Relaxed structures: Im-3m Na(111) on Cmcm Y3Ge4(001)

4 cells of Na(111) on 6 of Y3Ge4(001), with [1-21] along [010]; the film is strained by +3.8% and +3.1% in the plane and −1.7% along its normal. The learned potential PET-MAD placed the film on the substrate, for up to three pairs of terminations. DFT then relaxed up to 6 Å on each side of the interface, with the rest of the substrate held and the rest of the film rigid, and the same atoms of each slab alone.

The interface (Ge48Na40Y36), relaxed in r2SCAN+rVV10:
124
Lattice="0 10.6334 0 -12.1992 0 0 0 0 38.4" pbc="T T F"
Y -10.164 1.813 7.279
Y -6.098 1.813 7.279
Y -2.031 1.813 7.279
Ge -8.136 3.953 7.285
Ge -4.069 3.953 7.285
Ge -0.003 3.953 7.285
Y -12.197 7.129 7.279
Y -8.131 7.129 7.279
Y -4.065 7.129 7.279
Ge -10.169 9.269 7.285
Ge -6.103 9.269 7.285
Ge -2.036 9.269 7.285
Ge -12.197 2.357 9.31
Ge -8.131 2.357 9.31
Ge -4.064 2.357 9.31
Y -10.166 4.748 9.339
Y -6.099 4.748 9.339
Y -2.033 4.748 9.339
Ge -10.164 7.674 9.31
Ge -6.098 7.674 9.31
Ge -2.031 7.674 9.31
Y -8.132 10.065 9.339
Y -4.066 10.065 9.339
Y 0 10.065 9.339
Ge -8.134 4.021 11.368
Ge -4.067 4.021 11.368
Ge -0.001 4.021 11.368
Ge -10.167 9.338 11.368
Ge -6.1 9.338 11.368
Ge -2.034 9.338 11.368
Y -10.165 1.777 11.516
Y -6.099 1.777 11.516
Y -2.033 1.777 11.516
Y -8.132 7.094 11.516
Y -4.066 7.094 11.516
Y 0 7.094 11.516
Ge -8.133 0 12.899
Ge -4.066 0 12.899
Ge 0 0 12.899
Ge -10.166 5.317 12.899
Ge -6.1 5.317 12.899
Ge -2.033 5.317 12.899
Y -8.133 3.515 14.272
Y -4.066 3.515 14.272
Y 0 3.515 14.272
Y -10.166 8.832 14.272
Y -6.1 8.832 14.272
Y -2.033 8.832 14.272
Ge -10.166 1.276 14.447
Ge -6.1 1.276 14.447
Ge -2.033 1.276 14.447
Ge -8.133 6.592 14.447
Ge -4.066 6.592 14.447
Ge 0 6.592 14.447
Y -8.133 0.473 16.428
Y -4.063 0.478 16.435
Y -0.01 0.473 16.426
Ge -10.183 2.906 16.434
Ge -6.107 2.903 16.431
Ge -2.031 2.899 16.435
Y -10.169 5.795 16.435
Y -6.099 5.79 16.427
Y -2.023 5.79 16.426
Ge -8.125 8.22 16.43
Ge -4.048 8.222 16.435
Ge -0.002 8.216 16.436
Ge -10.146 1.261 18.489
Ge -6.136 1.256 18.492
Ge -2.028 1.303 18.544
Y -8.159 3.531 18.543
Y -4.091 3.539 18.509
Ge -8.096 6.572 18.49
Ge -4.085 6.579 18.49
Ge -0.006 6.62 18.548
Y -6.073 8.848 18.542
Y -10.142 8.856 18.508
Y -12.187 3.537 18.565
Y -2.042 8.853 18.568
Ge -0.03 0.193 19.696
Ge -2.006 5.504 19.693
Ge -4.06 0.334 19.756
Ge -10.17 5.652 19.755
Ge -8.108 0.145 19.873
Ge -6.123 5.467 19.869
Na -10.437 1.808 21.33
Na -6.221 2.311 21.258
Na -3.792 7.122 21.334
Na -8.01 7.626 21.254
Na -2.489 2.943 21.507
Na -11.688 8.308 21.543
Na -5.407 9.858 22.148
Na -8.841 4.551 22.161
Na -0.095 5.235 22.216
Na -1.947 10.521 22.236
Na -8.552 0.019 23.136
Na -5.657 5.309 23.131
Na -11.831 2.11 24.387
Na -2.359 7.43 24.387
Na -5.207 1.821 24.507
Na -8.924 7.158 24.519
Na -2.524 3.884 25.396
Na -11.641 9.188 25.402
Na -8.493 3.498 25.473
Na -5.656 8.821 25.477
Na -8.601 0.125 26.662
Na -2.501 0.125 26.662
Na -11.651 5.442 26.662
Na -5.551 5.442 26.662
Na -11.65 1.899 27.858
Na -5.55 1.899 27.858
Na -8.6 7.215 27.858
Na -2.501 7.215 27.858
Na -8.596 3.67 29.206
Na -2.496 3.67 29.206
Na -11.646 8.986 29.206
Na -5.546 8.986 29.206
Na -8.595 0.123 30.157
Na -2.495 0.123 30.157
Na -11.645 5.44 30.157
Na -5.545 5.44 30.157
Na -11.636 1.906 31.219
Na -5.536 1.906 31.219
Na -8.586 7.223 31.219
Na -2.486 7.223 31.219

The strained slab of Im-3m Na(111) alone (Na40), relaxed in r2SCAN+rVV10:
40
Lattice="0 10.6334 0 -12.1992 0 0 0 0 24" pbc="T T F"
Na -11.809 1.887 6.874
Na -5.437 1.868 6.875
Na -8.702 7.085 6.884
Na -2.472 7.247 6.867
Na -8.624 3.575 8.002
Na -5.607 8.946 8.031
Na -2.532 3.701 8.114
Na -11.672 8.98 8.089
Na -8.627 0.089 8.904
Na -2.537 0.107 8.926
Na -11.654 5.411 8.929
Na -5.598 5.421 8.909
Na -11.664 1.873 10.277
Na -5.568 1.884 10.286
Na -8.603 7.203 10.288
Na -2.511 7.195 10.278
Na -8.603 3.661 11.531
Na -5.548 8.978 11.544
Na -2.508 3.646 11.581
Na -11.659 8.97 11.572
Na -8.599 0.119 12.575
Na -2.5 0.119 12.575
Na -11.649 5.436 12.575
Na -5.55 5.436 12.575
Na -11.648 1.893 13.771
Na -5.549 1.893 13.771
Na -8.598 7.209 13.771
Na -2.499 7.209 13.771
Na -8.594 3.664 15.12
Na -2.494 3.664 15.12
Na -11.644 8.981 15.12
Na -5.544 8.981 15.12
Na -8.593 0.118 16.07
Na -2.494 0.118 16.07
Na -11.643 5.434 16.07
Na -5.543 5.434 16.07
Na -11.634 1.9 17.133
Na -5.535 1.9 17.133
Na -8.584 7.217 17.133
Na -2.485 7.217 17.133

The interface (Ge48Na40Y36), relaxed in r2SCAN+rVV10:
124
Lattice="0 10.6334 0 -12.1992 0 0 0 0 38.4" pbc="T T F"
Ge -10.165 4.736 7.09
Ge -6.098 4.736 7.09
Ge -2.032 4.736 7.09
Ge -8.132 10.053 7.09
Ge -4.065 10.053 7.09
Ge 0.001 10.053 7.09
Y -10.165 1.754 8.191
Y -6.099 1.754 8.191
Y -2.033 1.754 8.191
Y -8.132 7.071 8.191
Y -4.066 7.071 8.191
Y 0 7.071 8.191
Ge -8.137 4.052 8.429
Ge -4.071 4.052 8.429
Ge -0.005 4.052 8.429
Ge -10.171 9.369 8.429
Ge -6.104 9.369 8.429
Ge -2.038 9.369 8.429
Ge -12.196 2.366 10.352
Ge -8.13 2.366 10.352
Ge -4.063 2.366 10.352
Ge -10.163 7.683 10.352
Ge -6.097 7.683 10.352
Ge -2.03 7.683 10.352
Y -10.167 4.817 10.45
Y -6.101 4.817 10.45
Y -2.034 4.817 10.45
Y -8.134 10.134 10.45
Y -4.068 10.134 10.45
Y -0.001 10.134 10.45
Ge -8.133 4.041 12.403
Ge -4.066 4.041 12.403
Ge 0 4.041 12.403
Ge -10.166 9.358 12.403
Ge -6.1 9.358 12.403
Ge -2.033 9.358 12.403
Y -10.166 1.802 12.578
Y -6.1 1.802 12.578
Y -2.033 1.802 12.578
Y -8.133 7.119 12.578
Y -4.066 7.119 12.578
Y 0 7.119 12.578
Ge -8.133 0 13.951
Ge -4.066 0 13.951
Ge 0 0 13.951
Ge -10.166 5.317 13.951
Ge -6.1 5.317 13.951
Ge -2.033 5.317 13.951
Y -12.197 3.477 15.302
Y -8.127 3.48 15.315
Y -4.071 3.477 15.31
Y -10.161 8.792 15.31
Y -6.104 8.797 15.315
Y -2.037 8.794 15.303
Ge -2.039 1.25 15.472
Ge -10.154 1.254 15.473
Ge -6.093 1.252 15.489
Ge -12.195 6.566 15.472
Ge -8.137 6.568 15.489
Ge -4.078 6.571 15.476
Y -12.197 0.507 17.457
Y -8.126 0.508 17.495
Y -4.056 0.51 17.506
Ge -10.177 2.921 17.514
Ge -6.092 2.908 17.544
Ge -2.024 2.911 17.507
Y -10.175 5.826 17.503
Y -6.105 5.825 17.498
Y -2.037 5.824 17.46
Ge -8.138 8.224 17.542
Ge -4.055 8.237 17.519
Ge -0.009 8.228 17.506
Ge -10.187 1.292 19.487
Ge -1.967 1.298 19.534
Y -8.149 3.48 19.541
Y -4.019 3.503 19.528
Y -0.017 3.514 19.537
Ge -4.047 6.611 19.497
Ge -0.063 6.614 19.532
Y -10.211 8.821 19.525
Y -6.086 8.799 19.543
Y -2.012 8.83 19.541
Ge -6.08 1.276 19.568
Ge -8.154 6.593 19.566
Na -8.241 0.417 21.471
Na -3.911 0.395 21.477
Na -10.316 5.716 21.473
Na -6.011 5.715 21.47
Na -12.023 0.833 21.801
Na -2.188 6.14 21.799
Na -5.988 2.415 22.549
Na -8.226 7.755 22.548
Na -2.382 3.014 23.127
Na -11.823 8.339 23.14
Na -9.119 3.305 23.436
Na -5.014 8.55 23.404
Na -11.931 4.854 24.53
Na -2.256 10.195 24.537
Na -5.431 4.951 24.702
Na -8.668 10.287 24.714
Na -11.648 1.338 25.742
Na -5.446 1.186 25.768
Na -8.678 6.501 25.766
Na -2.483 6.673 25.756
Na -8.586 3.011 26.906
Na -2.486 3.011 26.906
Na -11.636 8.328 26.906
Na -5.536 8.328 26.906
Na -11.635 4.785 28.102
Na -5.535 4.785 28.102
Na -8.585 10.101 28.102
Na -2.485 10.101 28.102
Na -11.63 1.239 29.451
Na -5.531 1.239 29.451
Na -8.581 6.556 29.451
Na -2.481 6.556 29.451
Na -8.58 3.01 30.401
Na -2.48 3.01 30.401
Na -11.63 8.326 30.401
Na -5.53 8.326 30.401
Na -11.621 4.792 31.463
Na -5.521 4.792 31.463
Na -8.571 10.109 31.463
Na -2.471 10.109 31.463

The interface (Ge48Na40Y36), relaxed in r2SCAN+rVV10:
124
Lattice="0 10.6334 0 -12.1992 0 0 0 0 38.4" pbc="T T F"
Ge -8.132 2.484 7.106
Ge -4.065 2.484 7.106
Ge 0.001 2.484 7.106
Ge -10.165 7.801 7.106
Ge -6.098 7.801 7.106
Ge -2.032 7.801 7.106
Y -10.166 4.714 7.172
Y -6.099 4.714 7.172
Y -2.033 4.714 7.172
Y -8.132 10.031 7.172
Y -4.066 10.031 7.172
Y 0 10.031 7.172
Ge -8.134 3.986 9.159
Ge -4.068 3.986 9.159
Ge -0.002 3.986 9.159
Ge -10.168 9.303 9.159
Ge -6.101 9.303 9.159
Ge -2.035 9.303 9.159
Y -10.165 1.742 9.328
Y -6.099 1.742 9.328
Y -2.033 1.742 9.328
Y -8.132 7.059 9.328
Y -4.066 7.059 9.328
Y 0 7.059 9.328
Ge -10.166 5.274 10.679
Ge -6.1 5.274 10.679
Ge -2.033 5.274 10.679
Ge -8.133 10.59 10.679
Ge -4.066 10.59 10.679
Ge 0 10.59 10.679
Y -8.133 3.515 12.091
Y -4.066 3.515 12.091
Y 0 3.515 12.091
Y -10.166 8.832 12.091
Y -6.1 8.832 12.091
Y -2.033 8.832 12.091
Ge -10.166 1.276 12.265
Ge -6.1 1.276 12.265
Ge -2.033 1.276 12.265
Ge -8.133 6.592 12.265
Ge -4.066 6.592 12.265
Ge 0 6.592 12.265
Y -8.133 0.484 14.27
Y -4.066 0.484 14.27
Y 0 0.484 14.27
Ge -10.166 2.901 14.27
Ge -6.1 2.901 14.27
Ge -2.033 2.901 14.27
Y -10.166 5.801 14.27
Y -6.1 5.801 14.27
Y -2.033 5.801 14.27
Ge -8.133 8.218 14.27
Ge -4.066 8.218 14.27
Ge 0 8.218 14.27
Ge -10.164 1.264 16.192
Ge -6.102 1.271 16.202
Ge -2.034 1.261 16.201
Ge -12.197 6.588 16.201
Ge -8.135 6.581 16.191
Ge -4.066 6.578 16.201
Y -12.196 3.486 16.469
Y -8.14 3.495 16.474
Y -4.07 3.496 16.457
Y -10.159 8.811 16.474
Y -6.103 8.802 16.469
Y -2.03 8.813 16.457
Ge -6.127 4.795 18.287
Ge -2.018 4.77 18.292
Ge -12.172 10.11 18.289
Ge -4.082 10.088 18.291
Ge -10.184 4.668 18.487
Ge -8.116 9.985 18.486
Y -10.112 1.521 19.017
Y -6.118 1.537 19.042
Y -2.067 1.56 19.029
Y -8.187 6.838 19.017
Y -12.181 6.853 19.041
Y -4.032 6.877 19.029
Ge -0.036 3.582 19.638
Ge -4.094 3.725 19.575
Ge -6.064 8.899 19.637
Ge -2.006 9.041 19.575
Ge -8.126 3.63 19.703
Ge -10.173 8.946 19.704
Na -6.233 5.211 21.341
Na -12.065 10.526 21.342
Na -2.01 4.961 21.385
Na -4.091 10.273 21.387
Na -10.368 4.405 21.722
Na -7.93 9.717 21.724
Na -4.368 2.877 22.391
Na -1.728 8.195 22.39
Na -7.843 2.345 22.737
Na -10.459 7.661 22.746
Na -1.17 2.153 23.311
Na -4.924 7.463 23.32
Na -10.472 0.461 24.495
Na -7.834 5.773 24.494
Na -4.72 0.409 24.665
Na -1.417 5.725 24.668
Na -10.675 3.962 25.647
Na -7.649 9.268 25.649
Na -4.629 4.122 25.667
Na -1.497 9.446 25.662
Na -7.638 2.282 26.839
Na -1.539 2.282 26.839
Na -10.688 7.599 26.839
Na -4.588 7.599 26.839
Na -10.687 0.509 28.035
Na -4.588 0.509 28.035
Na -7.637 5.825 28.035
Na -1.538 5.825 28.035
Na -10.683 4.054 29.383
Na -4.583 4.054 29.383
Na -7.633 9.371 29.383
Na -1.533 9.371 29.383
Na -7.632 2.284 30.334
Na -1.532 2.284 30.334
Na -10.682 7.601 30.334
Na -4.582 7.601 30.334
Na -10.673 0.501 31.396
Na -4.574 0.501 31.396
Na -7.623 5.818 31.396
Na -1.524 5.818 31.396
